Relaxed surfaces of CoNi3As8 (R-3)

Miller indices refer to the conventional cell with roughly a = 8.1 Å, c = 10.0 Å. A slab's termination, or an adsorbate's site, needn't be the most stable one. Unless it was free, the lattice is the bulk crystal's, which may come from another functional.

A (10-11) slab (16 As, 2 Co and 6 Ni atoms), relaxed in r2SCAN with the first 12 atoms held:
24
Lattice="5.7391 0 0 0.023 5.7391 0 0 0 24.049" pbc="T T F"
As 2.187 0.735 9.93
As 0.736 3.641 9.916
Co 0.046 0.046 10.608
Ni 2.927 2.915 10.608
As 5.119 2.19 11.3
As 3.667 5.096 11.286
As 0.767 5.115 12.749
As 2.235 2.226 12.78
Ni 2.927 0.057 13.478
Ni 0.069 2.927 13.478
As 5.11 0.738 14.206
As 3.642 3.627 14.175
As 0.89 4.636 7.223
As 2.101 1.763 7.251
Ni 0.065 2.632 7.923
Ni 2.931 5.494 7.92
As 5.098 0.472 8.367
As 3.624 3.343 8.355
As 2.185 0.634 15.763
As 0.744 3.52 15.772
Ni 2.932 2.767 16.212
Co 0.05 5.658 16.218
As 4.974 1.913 16.847
As 3.768 4.796 16.793

A (02-21) slab (32 As, 4 Co and 12 Ni atoms), relaxed in r2SCAN:
48
Lattice="8.1001 0 0 -4.05 7.0525 0 0 0 26.5164" pbc="T T F"
As -0.161 2.292 7.421
As 4.109 2.503 7.409
As -1.948 5.848 7.4
As 2.105 5.932 7.798
Co 0.01 0.019 8.256
Ni 4.043 0.076 8.277
Ni 2.003 3.522 8.291
Ni -2.01 3.589 8.313
As 1.997 1.195 8.715
As 5.06 1.806 9.609
As 0.016 3.601 9.596
As 5.003 5.356 9.58
As 7.082 0.597 10.25
As 3.014 4.161 10.334
As 0.052 5.941 10.299
As 2.057 1.226 11.188
Ni -0.005 2.374 11.594
Co 4.03 2.417 11.595
Ni -1.998 5.934 11.597
Ni 2.03 5.93 11.589
As 6.044 3.57 12.046
As 5.018 0.648 12.838
As 1.024 4.155 12.893
As 4.05 5.962 12.866
As 3.027 3.01 13.624
As 0 1.203 13.65
As -0.968 6.516 13.678
As -1.994 3.595 14.471
Ni 2.02 1.235 14.928
Ni 6.048 1.23 14.919
Co 0.02 4.748 14.921
Ni 4.055 4.791 14.923
As 1.993 5.939 15.328
As 3.998 1.224 16.217
As 1.036 3.004 16.183
As -3.032 6.567 16.266
As -0.953 1.809 16.937
As 4.034 3.564 16.921
As -1.01 5.359 16.908
As 2.053 5.97 17.801
Ni 4.057 0.036 18.239
Ni -2.04 3.576 18.203
Ni 2.047 3.643 18.225
Co -0.01 0.093 18.26
As 1.945 1.233 18.719
As 5.998 1.317 19.117
As -0.059 4.662 19.108
As 4.212 4.873 19.095

A (0001) slab (32 As, 4 Co and 12 Ni atoms), relaxed in r2SCAN:
48
Lattice="8.1001 0 0 4.05 7.0149 0 0 0 26.4986" pbc="T T F"
As 8.212 2.475 7.364
As 6.137 5.68 7.364
As 9.95 5.875 7.364
As 4.05 2.338 7.759
Co 8.1 4.677 8.233
Ni 2.034 1.114 8.254
Ni 6.118 1.205 8.254
Ni 3.997 4.696 8.254
As 0 0 8.677
As 7.08 2.984 9.553
As 10.076 4.639 9.553
As 7.145 6.406 9.553
As 5.039 0.673 10.285
As 2.113 2.315 10.285
As 4.998 4.027 10.285
As 0 0 11.147
Co 4.05 2.338 11.581
Ni 8.123 2.334 11.576
Ni 6.06 5.827 11.576
Ni 10.117 5.868 11.576
As 8.1 4.677 12.036
As 3.032 0.631 12.846
As 6.037 2.31 12.846
As 3.081 4.073 12.846
As 6.113 0.028 13.652
As 1.018 1.707 13.652
As 5.019 5.28 13.652
As 8.1 4.677 14.462
Co 0 0 14.918
Ni 4.027 0.004 14.922
Ni 2.04 3.526 14.922
Ni 6.083 3.485 14.922
As 4.05 2.338 15.351
As 1.937 0.023 16.214
As 7.111 1.666 16.214
As 3.102 5.326 16.214
As 9.055 2.947 16.945
As 6.124 4.714 16.945
As 9.121 6.369 16.945
As 4.05 2.338 17.822
Ni 6.032 1.133 18.244
Ni 2.016 1.224 18.244
Ni 4.103 4.657 18.244
Co 8.1 4.677 18.265
As 0 0 18.74
As 6.25 3.479 19.135
As 10.063 3.673 19.135
As 7.988 6.878 19.135
